Relaxed structures from a DFT study of C on Si's site near the interface of SiO2 on the polar faces of 4H-SiC

They can include metastable forms and reference structures, such as a clean host or a free molecule. Learned potentials proposed many of the starting structures, and made any amorphous part.

A periodic cell (C92H8O63Si119, charge -2), relaxed in r2SCAN:
282
Lattice="11.0972 0 0 -0.4268 11.089 0 -0.8096 0.6209 25.9901" pbc="T T T"
C 4.052 4.612 0.515
C 4.923 1.608 0.648
C 3.164 7.599 0.639
C 7.953 1.014 0.737
C 0.965 5.276 0.737
C 6.151 6.836 0.708
C 8.268 9 0.703
C 10.844 0.083 0.761
C 1.877 2.357 0.761
C 10.008 3.026 0.782
C 7.024 3.864 0.779
C 9.175 6.04 0.819
C 0.176 8.259 0.807
C 5.297 9.787 0.785
C 2.309 10.531 0.762
Si 3.616 2.872 1.248
Si 2.744 5.829 1.195
Si 5.733 5.103 1.314
Si 7.026 10.291 1.286
Si 1.452 0.636 1.388
Si 6.589 2.148 1.356
Si 0.597 3.554 1.398
Si 8.729 4.291 1.402
Si 7.848 7.293 1.369
Si 4.874 8.059 1.355
Si 1.886 8.788 1.361
Si 9.977 9.471 1.388
Si 4.027 11.014 1.373
Si 9.626 1.338 1.499
Si -0.234 6.556 1.452
C 2.738 5.82 3.14
C 6.583 2.119 3.231
C 3.611 2.873 3.164
C 5.721 5.085 3.203
C 7.871 7.287 3.241
C 4.876 8.044 3.231
C 1.898 8.773 3.241
C 7.027 10.277 3.196
C 4.026 11.005 3.243
C 1.462 0.642 3.259
C 9.597 1.358 3.323
C 0.607 3.585 3.267
C 8.726 4.324 3.262
C -0.234 6.541 3.296
C 9.994 9.492 3.26
Si 2.329 4.1 3.837
Si 4.439 6.313 3.846
Si 6.165 0.396 3.873
Si 3.178 1.151 3.866
Si 0.201 1.87 3.93
Si 8.289 2.6 3.902
Si 5.304 3.359 3.854
Si 10.426 4.816 3.921
Si 7.437 5.562 3.885
Si 1.473 7.043 3.888
Si 9.574 7.775 3.91
Si 6.595 8.534 3.872
Si 3.599 9.275 3.886
Si 0.615 10 3.892
Si 8.719 10.723 3.907
C 5.306 3.354 5.743
C 2.33 4.103 5.737
C 4.438 6.317 5.739
C 6.164 0.377 5.753
C 3.181 1.149 5.759
C 0.193 1.875 5.794
C 8.284 2.593 5.754
C 10.417 4.823 5.785
C 7.442 5.562 5.761
C 1.455 7.046 5.785
C 9.58 7.789 5.777
C 6.604 8.52 5.773
C 3.601 9.269 5.771
C 0.624 10.01 5.771
C 8.717 10.727 5.77
Si 1.475 0.65 6.411
Si 9.565 1.368 6.394
Si 6.581 2.103 6.385
Si 3.605 2.874 6.391
Si 0.619 3.613 6.396
Si 5.729 5.089 6.376
Si 2.738 5.826 6.402
Si -0.276 6.546 6.447
Si 7.897 7.272 6.437
Si 4.892 8.036 6.395
Si 1.893 8.772 6.424
Si 10.01 9.522 6.405
Si 7.021 10.243 6.425
Si 4.032 10.995 6.401
Si 8.712 4.323 6.463
C 5.714 5.09 8.245
C 1.488 0.668 8.293
C 9.583 1.347 8.253
C 6.54 2.078 8.255
C 3.601 2.877 8.283
C 0.621 3.613 8.26
C 8.673 4.178 8.251
C 2.707 5.838 8.291
C -0.363 6.599 8.323
C 7.999 7.281 8.312
C 4.921 8.03 8.28
C 1.894 8.786 8.3
C 10.037 9.578 8.253
C 7.034 10.253 8.302
C 4.026 10.992 8.29
Si 9.989 3.087 8.818
Si 7.001 3.816 8.806
Si 7.87 0.896 8.897
Si 4.867 1.629 8.926
Si 1.895 2.404 8.916
Si 4.015 4.609 8.91
Si 0.952 5.354 8.914
Si 6.248 6.792 8.891
Si 3.185 7.561 8.916
Si 0.1 8.286 8.931
Si 8.392 8.985 8.929
Si 5.332 9.767 8.916
Si 2.325 10.503 8.915
Si -0.657 11.264 8.892
C 9.354 6.9 9.089
C 9.195 6.269 10.485
C 10.056 3.103 10.683
C 6.968 3.86 10.66
C 7.876 0.943 10.814
C 1.908 2.423 10.826
C 4.03 4.622 10.82
C 1.036 5.36 10.826
C 6.18 6.84 10.791
C 3.196 7.578 10.827
C 0.212 8.338 10.814
C 8.3 9.093 10.816
C 5.313 9.794 10.828
C 2.333 10.541 10.809
C -0.661 11.293 10.793
C 4.876 1.659 10.859
Si 8.75 4.455 10.887
Si 1.472 0.692 11.403
Si 9.589 1.453 11.416
Si 6.608 2.192 11.413
Si 0.59 3.634 11.429
Si 5.775 5.101 11.364
Si 2.753 5.855 11.441
Si -0.262 6.611 11.378
Si 7.902 7.346 11.369
Si 4.911 8.068 11.449
Si 1.905 8.82 11.419
Si 10.019 9.569 11.401
Si 7.024 10.308 11.431
Si 3.6 2.914 11.482
Si 4.026 11.013 11.469
C 8.757 4.44 12.675
C 1.479 0.703 13.272
C 5.816 5.105 13.255
C -0.281 6.574 13.291
C 7.906 7.311 13.278
C 1.888 8.824 13.305
C 10.02 9.597 13.28
C 7.021 10.314 13.332
C 9.584 1.491 13.407
C 6.626 2.211 13.353
C 0.565 3.652 13.398
C 2.783 5.88 13.359
C 4.924 8.077 13.409
C 4.026 11.008 13.404
C 3.587 2.944 13.459
Si 7.646 5.474 13.722
Si 8.367 2.947 13.759
Si 10.19 4.832 13.774
Si 9.599 7.848 13.843
Si 6.179 0.467 13.946
Si 5.358 3.438 13.94
Si 4.557 6.319 13.908
Si 1.424 7.098 13.889
Si 0.622 10.071 13.888
Si 8.728 10.821 13.922
Si 3.167 1.174 13.958
Si 0.22 1.905 13.979
Si 2.246 4.216 14.027
Si 6.666 8.558 13.955
Si 3.566 9.243 14.027
C 8.716 4.426 15.038
H 1.264 7.163 15.34
O 9.541 7.98 15.484
O 0.68 10.234 15.545
O 6.059 0.482 15.573
O 2.959 1.062 15.6
O 5.521 3.637 15.586
O 4.785 6.179 15.551
O 6.99 8.598 15.601
O 8.733 10.564 15.568
O 0.418 1.681 15.656
O 2.004 4.492 15.661
O 3.343 8.973 15.661
H 8.689 4.431 16.125
Si 8.49 9.047 16.118
Si 1.531 0.575 16.213
Si 5.192 4.927 16.5
Si 6.215 0.778 17.129
H 10.379 1.735 17.065
Si 2.413 5.147 17.086
O 2.453 6.764 17.108
Si 3.083 8.264 17.102
O 7.432 1.819 17.331
O 3.894 4.583 17.412
O 6.283 5.295 17.639
O 4.876 1.474 17.747
O 8.761 8.995 17.694
O 1.651 0.438 17.824
O 4.54 8.197 17.797
O 10.008 1.544 17.942
O 6.076 10.435 17.855
O 2.092 9.118 18.068
O 1.515 4.603 18.327
Si 8.605 2.172 18.38
O 8.733 3.794 18.518
Si 5.584 9.093 18.622
O 8.959 6.507 18.693
Si 8.398 8.017 18.919
Si 1.485 10.348 18.929
O 6.786 8.091 19.033
Si 4.559 2.238 19.142
Si 5.884 5.061 19.229
O 2.996 2.621 19.292
O 5.493 3.506 19.412
Si 8.704 5.102 19.474
Si 1.885 3.727 19.65
H 4.836 5.957 19.705
O 0.08 10.038 19.663
O 8.166 1.471 19.777
O 4.873 9.582 19.978
O 7.226 5.259 20.119
O 0.524 3.025 20.187
O 2.519 10.692 20.155
O 4.978 1.19 20.294
O 9.052 8.611 20.262
O 9.795 4.891 20.644
Si 4.069 10.788 20.665
Si -1 9.706 20.818
O 2.433 4.669 20.883
Si 8.669 1.181 21.28
Si -0.52 3.623 21.289
O 9.257 11.001 21.311
O 9.524 2.492 21.724
O 1.045 6.708 21.76
O -0.244 9.023 22.079
O 7.35 0.943 22.211
Si 1.652 5.26 22.185
O 4.521 10.684 22.218
O 0.409 4.228 22.493
Si 0.182 7.636 22.771
Si 5.625 11.527 23.076
O 9.958 6.785 23.21
O 2.529 5.517 23.516
O 5.219 1.571 23.839
O 8.842 4.436 24.096
O 1.131 7.91 24.057
O 4.068 3.68 24.221
O 9.761 2.005 24.313
O 5.072 5.965 24.318
O 3.925 8.152 24.276
O 6.66 8.229 24.282
O 2.383 10.09 24.34
O 8.701 10.352 24.331
O 6.161 10.636 24.294
O -0.005 11.211 24.332
O 2.618 1.549 24.364
Si 9.586 5.859 24.483
Si 3.666 5.16 24.629
Si 4.061 2.186 24.764
Si 5.312 7.488 24.839
Si 2.435 8.538 24.788
Si 7.308 9.65 24.847
Si 1.492 11.291 24.917
Si 9.628 11.6 24.896
Si 8.799 3.099 25.053
O 7.445 2.116 25.322
O -0.095 5.657 25.289
O 8.533 6.737 25.355
H 0.984 2.992 25.657
H 6.245 4.475 25.675
H -0.65 8.832 25.703
H 4.454 10.415 25.684

A periodic cell (C92H8O63Si119, charge -1, net moment 1 μB), relaxed in r2SCAN:
282
Lattice="11.0972 0 0 -0.4268 11.089 0 -0.8096 0.6209 25.9901" pbc="T T T"
C 4.053 4.617 0.515
C 4.923 1.612 0.648
C 3.165 7.604 0.638
C 7.954 1.019 0.738
C 0.966 5.28 0.736
C 6.152 6.841 0.708
C 8.27 9.005 0.703
C 10.845 0.089 0.761
C 1.877 2.361 0.762
C 10.008 3.031 0.785
C 7.025 3.868 0.78
C 9.177 6.044 0.819
C 0.177 8.264 0.809
C 5.298 9.793 0.787
C 2.31 10.536 0.763
Si 3.617 2.877 1.243
Si 2.745 5.833 1.189
Si 5.733 5.108 1.309
Si 4.875 8.063 1.349
Si 7.027 10.296 1.282
Si 1.452 0.64 1.385
Si 6.589 2.152 1.351
Si 0.597 3.559 1.394
Si 8.73 4.296 1.399
Si -0.233 6.561 1.448
Si 7.848 7.298 1.363
Si 1.888 8.793 1.357
Si 9.978 9.477 1.383
Si 4.027 11.019 1.368
Si 9.627 1.343 1.496
C 2.739 5.825 3.14
C 6.584 2.125 3.23
C 3.612 2.878 3.165
C 5.723 5.091 3.204
C 7.872 7.293 3.242
C 4.878 8.049 3.231
C 1.898 8.778 3.244
C 7.029 10.282 3.199
C 4.027 11.011 3.242
C 1.462 0.647 3.26
C 9.597 1.363 3.324
C 0.608 3.591 3.268
C 8.726 4.331 3.266
C -0.233 6.547 3.297
C 9.996 9.498 3.26
Si 5.304 3.364 3.849
Si 2.33 4.105 3.832
Si 4.44 6.318 3.84
Si 6.165 0.403 3.866
Si 3.179 1.157 3.861
Si 0.202 1.875 3.926
Si 8.289 2.604 3.895
Si 10.428 4.822 3.917
Si 7.437 5.569 3.88
Si 1.475 7.047 3.881
Si 9.575 7.781 3.901
Si 6.597 8.538 3.865
Si 3.602 9.281 3.878
Si 0.614 10.006 3.888
Si 8.722 10.728 3.902
C 5.307 3.36 5.744
C 2.331 4.108 5.737
C 4.439 6.322 5.739
C 6.163 0.385 5.75
C 3.181 1.155 5.759
C 0.193 1.881 5.795
C 8.285 2.597 5.753
C 10.42 4.83 5.789
C 7.443 5.57 5.766
C 1.455 7.051 5.788
C 9.582 7.796 5.774
C 6.608 8.523 5.775
C 3.606 9.275 5.768
C 0.622 10.015 5.777
C 8.721 10.731 5.775
Si 1.477 0.658 6.407
Si 9.567 1.375 6.39
Si 6.581 2.11 6.38
Si 3.606 2.879 6.389
Si 0.622 3.618 6.392
Si 5.728 5.094 6.372
Si 2.74 5.828 6.398
Si -0.278 6.554 6.434
Si 7.904 7.279 6.425
Si 4.892 8.039 6.388
Si 1.9 8.779 6.403
Si 10.01 9.521 6.406
Si 7.016 10.253 6.404
Si 4.032 11.003 6.394
Si 8.712 4.322 6.45
C 8.677 4.188 8.245
C 5.719 5.098 8.245
C 1.484 0.67 8.292
C 9.583 1.347 8.253
C 6.542 2.085 8.254
C 3.602 2.882 8.284
C 0.62 3.623 8.259
C 2.706 5.843 8.29
C -0.39 6.616 8.341
C 8.036 7.284 8.332
C 4.929 8.035 8.278
C 1.915 8.789 8.287
C 10.029 9.55 8.281
C 7.017 10.267 8.288
C 4.026 10.998 8.287
Si 9.992 3.091 8.822
Si 7.002 3.821 8.81
Si 7.87 0.913 8.902
Si 4.867 1.635 8.931
Si 1.895 2.41 8.92
Si 4.016 4.611 8.915
Si 0.961 5.352 8.925
Si 6.243 6.794 8.903
Si 3.199 7.555 8.92
Si 0.19 8.319 8.915
Si 8.327 9.059 8.914
Si 5.317 9.771 8.921
Si 2.329 10.519 8.917
Si -0.659 11.266 8.902
C 9.285 6.614 8.997
C 9.187 6.234 10.48
C 10.055 3.102 10.687
C 6.969 3.858 10.664
C 7.876 0.941 10.815
C 1.907 2.424 10.828
C 4.031 4.622 10.822
C 1.04 5.357 10.827
C 6.176 6.839 10.792
C 3.196 7.578 10.826
C 0.209 8.334 10.8
C 8.301 9.089 10.802
C 5.313 9.794 10.828
C 2.332 10.54 10.808
C -0.661 11.293 10.796
C 4.875 1.659 10.861
Si 8.743 4.428 10.928
Si 1.473 0.693 11.408
Si 9.588 1.451 11.428
Si 6.605 2.188 11.424
Si 0.592 3.631 11.44
Si 5.773 5.098 11.373
Si 2.758 5.853 11.449
Si -0.259 6.602 11.368
Si 7.897 7.338 11.359
Si 1.905 8.82 11.423
Si 10.02 9.572 11.401
Si 7.023 10.307 11.436
Si 3.6 2.913 11.491
Si 4.908 8.069 11.458
Si 4.025 11.013 11.476
C 8.754 4.429 12.699
C 1.479 0.701 13.271
C 5.815 5.103 13.258
C -0.286 6.57 13.275
C 7.91 7.306 13.262
C 1.885 8.82 13.302
C 10.02 9.592 13.273
C 7.022 10.309 13.329
C 9.583 1.487 13.412
C 6.625 2.207 13.359
C 0.564 3.65 13.4
C 2.782 5.879 13.361
C 4.923 8.075 13.407
C 4.025 11.004 13.404
C 3.586 2.942 13.462
Si 7.644 5.472 13.734
Si 8.365 2.939 13.781
Si 10.191 4.829 13.786
Si 9.599 7.845 13.838
Si 5.356 3.436 13.95
Si 4.557 6.318 13.916
Si 1.419 7.094 13.887
Si 0.622 10.069 13.89
Si 8.729 10.815 13.926
Si 6.177 0.462 13.953
Si 3.166 1.171 13.963
Si 0.221 1.902 13.986
Si 2.245 4.215 14.035
Si 6.667 8.553 13.951
Si 3.564 9.239 14.032
C 8.716 4.431 15.054
H 1.243 7.156 15.335
O 9.542 7.971 15.475
O 0.676 10.232 15.542
O 6.061 0.473 15.575
O 2.958 1.054 15.6
O 5.521 3.639 15.589
O 4.789 6.179 15.552
O 6.995 8.585 15.591
O 8.734 10.551 15.564
O 0.421 1.68 15.656
O 1.997 4.49 15.662
O 3.336 8.966 15.657
H 8.69 4.443 16.141
Si 8.492 9.035 16.12
Si 1.53 0.57 16.22
Si 5.191 4.928 16.51
Si 6.217 0.77 17.136
H 10.385 1.743 17.081
Si 2.405 5.145 17.092
O 2.445 6.763 17.096
Si 3.079 8.26 17.107
O 7.438 1.809 17.326
O 3.888 4.583 17.41
O 6.281 5.296 17.645
O 4.878 1.467 17.747
O 8.761 8.981 17.692
O 1.649 0.434 17.826
O 4.538 8.191 17.793
O 6.077 10.423 17.851
O 10.009 1.536 17.95
O 2.088 9.117 18.066
O 1.51 4.6 18.329
Si 8.604 2.167 18.384
O 8.731 3.79 18.513
Si 5.582 9.085 18.625
O 8.958 6.5 18.692
Si 8.397 8.007 18.924
Si 1.481 10.343 18.934
O 6.784 8.083 19.031
Si 4.558 2.232 19.144
Si 5.886 5.056 19.237
O 2.995 2.617 19.286
O 5.493 3.501 19.408
Si 8.706 5.094 19.475
Si 1.884 3.721 19.653
H 4.836 5.951 19.713
O 0.073 10.034 19.659
O 8.16 1.468 19.779
O 4.869 9.576 19.976
O 7.23 5.25 20.123
O 0.526 3.016 20.19
O 2.515 10.685 20.159
O 4.975 1.183 20.294
O 9.049 8.606 20.263
O 9.799 4.884 20.642
Si 4.066 10.782 20.667
Si -1.004 9.704 20.818
O 2.434 4.666 20.882
Si 8.667 1.178 21.281
Si -0.518 3.616 21.291
O 9.254 10.998 21.312
O 9.523 2.488 21.726
O 1.048 6.707 21.76
O -0.243 9.025 22.079
O 7.349 0.94 22.214
Si 1.651 5.258 22.182
O 4.52 10.678 22.219
O 0.409 4.226 22.495
Si 0.184 7.638 22.768
Si 5.623 11.524 23.074
O 9.96 6.788 23.21
O 2.529 5.516 23.516
O 5.218 1.568 23.84
O 8.838 4.442 24.1
O 1.131 7.913 24.057
O 4.077 3.684 24.225
O 9.763 2.012 24.316
O 5.075 5.969 24.32
O 3.927 8.157 24.277
O 6.665 8.23 24.284
O 2.387 10.096 24.342
O 8.702 10.356 24.333
O 6.159 10.638 24.299
O -0.005 11.214 24.334
O 2.615 1.558 24.367
Si 9.588 5.863 24.481
Si 3.668 5.164 24.623
Si 4.063 2.189 24.76
Si 5.314 7.492 24.835
Si 2.436 8.542 24.783
Si 7.309 9.653 24.843
Si 1.493 11.296 24.913
Si 9.628 11.605 24.892
Si 8.798 3.104 25.051
O 7.446 2.119 25.325
O -0.095 5.656 25.291
O 8.539 6.744 25.358
H 0.984 2.996 25.657
H 6.247 4.481 25.676
H -0.648 8.836 25.704
H 4.457 10.421 25.685

A periodic cell (C92H8O63Si119, charge -1, net moment 1 μB), relaxed in r2SCAN:
282
Lattice="11.0972 0 0 -0.4268 11.089 0 -0.8096 0.6209 25.9901" pbc="T T T"
C 4.049 4.646 0.512
C 3.155 7.635 0.629
C 7.948 1.054 0.74
C 4.925 1.643 0.653
C 0.959 5.312 0.735
C 6.145 6.875 0.704
C 8.263 9.04 0.705
C 10.837 0.123 0.77
C 1.875 2.392 0.762
C 10.001 3.064 0.789
C 7.021 3.903 0.784
C 9.17 6.079 0.818
C 0.169 8.3 0.807
C 5.291 9.826 0.782
C 2.305 10.569 0.764
Si 3.615 2.908 1.241
Si 2.74 5.864 1.183
Si 5.728 5.143 1.307
Si 4.863 8.097 1.339
Si 7.02 10.335 1.278
Si 1.447 0.671 1.387
Si 6.588 2.189 1.362
Si 0.594 3.589 1.392
Si 8.725 4.331 1.401
Si -0.239 6.596 1.445
Si 7.841 7.333 1.362
Si 1.881 8.825 1.354
Si 9.969 9.509 1.388
Si 4.023 11.052 1.37
Si 9.618 1.378 1.506
C 2.734 5.856 3.135
C 6.588 2.168 3.246
C 3.611 2.909 3.164
C 5.718 5.126 3.201
C 7.86 7.334 3.237
C 4.86 8.084 3.214
C 1.888 8.81 3.24
C 7.021 10.329 3.189
C 4.023 11.047 3.244
C 1.456 0.677 3.262
C 9.587 1.404 3.339
C 0.608 3.619 3.266
C 8.725 4.374 3.269
C -0.239 6.583 3.294
C 9.984 9.531 3.265
Si 2.331 4.135 3.828
Si 4.436 6.355 3.834
Si 6.573 8.588 3.844
Si 6.16 0.445 3.871
Si 3.174 1.189 3.862
Si 0.199 1.905 3.927
Si 8.292 2.659 3.917
Si 5.301 3.402 3.852
Si 10.433 4.856 3.904
Si 7.429 5.614 3.876
Si 1.472 7.078 3.876
Si 9.562 7.813 3.91
Si 3.59 9.316 3.874
Si 0.603 10.035 3.889
Si 8.711 10.764 3.908
C 5.306 3.398 5.746
C 2.338 4.132 5.734
C 4.44 6.357 5.731
C 6.567 8.589 5.72
C 6.159 0.442 5.758
C 3.174 1.184 5.76
C 0.195 1.903 5.796
C 8.3 2.67 5.806
C 10.441 4.853 5.774
C 7.437 5.618 5.76
C 1.457 7.07 5.782
C 9.563 7.812 5.784
C 3.583 9.315 5.763
C 0.605 10.036 5.776
C 8.711 10.77 5.782
Si 1.472 0.671 6.407
Si 9.573 1.408 6.399
Si 6.586 2.166 6.391
Si 3.611 2.903 6.39
Si 0.639 3.631 6.388
Si 8.738 4.418 6.428
Si 5.728 5.13 6.371
Si 2.751 5.85 6.393
Si -0.272 6.569 6.428
Si 7.84 7.352 6.429
Si 4.871 8.085 6.378
Si 1.881 8.798 6.402
Si 9.992 9.534 6.408
Si 6.997 10.291 6.403
Si 4.026 11.037 6.393
C 5.728 5.136 8.244
C 7.76 7.43 8.221
C 1.476 0.664 8.293
C 9.583 1.401 8.264
C 6.611 2.186 8.268
C 3.623 2.891 8.287
C 0.671 3.608 8.26
C 8.856 4.495 8.333
C 2.755 5.838 8.283
C -0.338 6.467 8.333
C 4.837 8.083 8.266
C 1.852 8.769 8.287
C 9.99 9.535 8.282
C 6.997 10.329 8.287
C 4.024 11.034 8.287
Si 7.04 3.939 8.848
Si 7.876 0.943 8.913
Si 4.9 1.671 8.937
Si 1.926 2.389 8.925
Si 10.071 3.113 8.864
Si 4.046 4.617 8.916
Si 1.053 5.32 8.922
Si 6.173 6.872 8.858
Si 3.164 7.566 8.913
Si 0.123 8.252 8.909
Si 8.26 9.034 8.871
Si 5.302 9.793 8.909
Si 2.315 10.508 8.914
Si -0.67 11.256 8.908
C 9.487 5.81 8.96
C 9.242 6.026 10.475
C 10.078 3.064 10.723
C 6.997 3.85 10.696
C 7.887 0.923 10.825
C 1.924 2.394 10.834
C 4.054 4.602 10.826
C 1.084 5.316 10.826
C 6.164 6.825 10.763
C 3.192 7.559 10.822
C 0.188 8.277 10.795
C 8.302 9.048 10.773
C 5.313 9.781 10.819
C 2.33 10.511 10.804
C -0.658 11.259 10.8
C 4.891 1.646 10.867
Si 8.761 4.331 11.074
Si 7.919 7.268 11.255
Si 1.479 0.662 11.411
Si 6.616 2.164 11.444
Si 5.786 5.097 11.381
Si -0.242 6.524 11.361
Si 4.911 8.051 11.445
Si 1.894 8.785 11.414
Si 10.011 9.529 11.386
Si 7.029 10.27 11.422
Si 9.6 1.408 11.451
Si 3.615 2.895 11.497
Si 0.622 3.605 11.462
Si 2.781 5.832 11.455
Si 4.029 10.99 11.47
C 8.76 4.345 12.803
C 7.931 7.252 13.204
C 1.485 0.667 13.273
C 5.827 5.077 13.27
C -0.277 6.517 13.271
C 1.885 8.786 13.295
C 10.024 9.551 13.261
C 7.03 10.271 13.317
C 9.593 1.444 13.436
C 6.631 2.172 13.382
C 0.579 3.614 13.42
C 2.796 5.849 13.366
C 4.929 8.045 13.395
C 4.028 10.972 13.398
C 3.596 2.912 13.467
Si 10.209 4.787 13.843
Si 7.653 5.44 13.768
Si 9.605 7.799 13.811
Si 8.368 2.881 13.864
Si 4.566 6.293 13.92
Si 1.424 7.059 13.884
Si 6.684 8.505 13.912
Si 0.624 10.033 13.886
Si 8.736 10.766 13.924
Si 6.181 0.418 13.954
Si 3.174 1.138 13.962
Si 0.233 1.864 13.997
Si 5.362 3.408 13.96
Si 2.261 4.184 14.045
Si 3.569 9.206 14.024
C 8.729 4.408 15.131
H 1.244 7.122 15.332
O 9.549 7.917 15.45
O 0.679 10.199 15.539
O 6.066 0.423 15.576
O 2.969 1.017 15.598
O 5.521 3.618 15.599
O 4.796 6.161 15.558
O 7.007 8.518 15.554
O 8.736 10.496 15.559
O 0.434 1.647 15.665
O 2.012 4.461 15.671
O 3.338 8.934 15.65
Si 8.496 8.975 16.1
Si 1.541 0.534 16.219
H 8.705 4.447 16.217
Si 5.197 4.911 16.517
Si 6.223 0.735 17.134
H 10.399 1.717 17.092
Si 2.413 5.123 17.099
O 2.447 6.74 17.096
Si 3.084 8.236 17.104
O 7.446 1.775 17.315
O 3.897 4.568 17.421
O 4.886 1.439 17.743
O 6.289 5.278 17.652
O 8.757 8.926 17.672
O 4.542 8.168 17.792
O 1.237 11.498 17.825
O 6.084 10.393 17.86
O 10.013 1.509 17.956
O 2.095 9.093 18.064
O 1.515 4.577 18.334
Si 8.605 2.14 18.38
O 8.73 3.761 18.514
Si 5.585 9.056 18.632
O 8.96 6.466 18.693
Si 8.398 7.973 18.919
Si 1.488 10.318 18.934
O 6.786 8.053 19.039
Si 4.566 2.205 19.139
Si 5.892 5.029 19.243
O 3.006 2.599 19.289
O 5.506 3.47 19.403
Si 8.709 5.063 19.478
O 0.073 10.02 19.648
Si 1.893 3.7 19.658
H 4.84 5.919 19.724
O 8.152 1.449 19.776
O 4.87 9.546 19.984
O 7.235 5.221 20.131
O 0.538 2.99 20.197
O 9.058 8.582 20.249
O 2.518 10.658 20.162
O 4.981 1.155 20.288
O 9.805 4.856 20.641
Si 4.07 10.757 20.669
Si 10.092 9.688 20.805
O 2.436 4.651 20.886
Si 8.663 1.16 21.276
Si -0.51 3.592 21.294
O 9.241 10.974 21.299
O 9.53 2.462 21.724
O 1.043 6.694 21.756
O -0.236 9.023 22.067
O 7.345 0.936 22.211
Si 1.649 5.247 22.182
O 4.522 10.666 22.223
O 0.411 4.211 22.497
Si 0.188 7.638 22.76
Si 5.616 11.531 23.072
O 9.957 6.801 23.204
O 2.525 5.514 23.515
O 5.203 1.579 23.822
O 1.137 7.922 24.044
O 8.825 4.471 24.102
O 4.106 3.711 24.234
O 9.749 2.045 24.324
O 5.068 6.005 24.314
O 3.924 8.195 24.273
O 6.663 8.262 24.282
O 2.367 10.125 24.335
O 8.698 10.389 24.337
O 6.154 10.668 24.312
O -0.012 11.257 24.338
O 2.615 1.593 24.375
Si 9.579 5.889 24.481
Si 3.671 5.186 24.622
Si 4.07 2.214 24.761
Si 5.309 7.527 24.831
Si 2.429 8.571 24.775
Si 7.306 9.683 24.847
Si 1.487 11.331 24.915
Si 9.62 11.64 24.899
Si 8.785 3.136 25.056
O 7.428 2.161 25.329
O -0.104 5.682 25.291
O 8.534 6.776 25.356
H 0.982 3.025 25.657
H 6.244 4.51 25.68
H -0.661 8.874 25.702
H 4.448 10.459 25.68
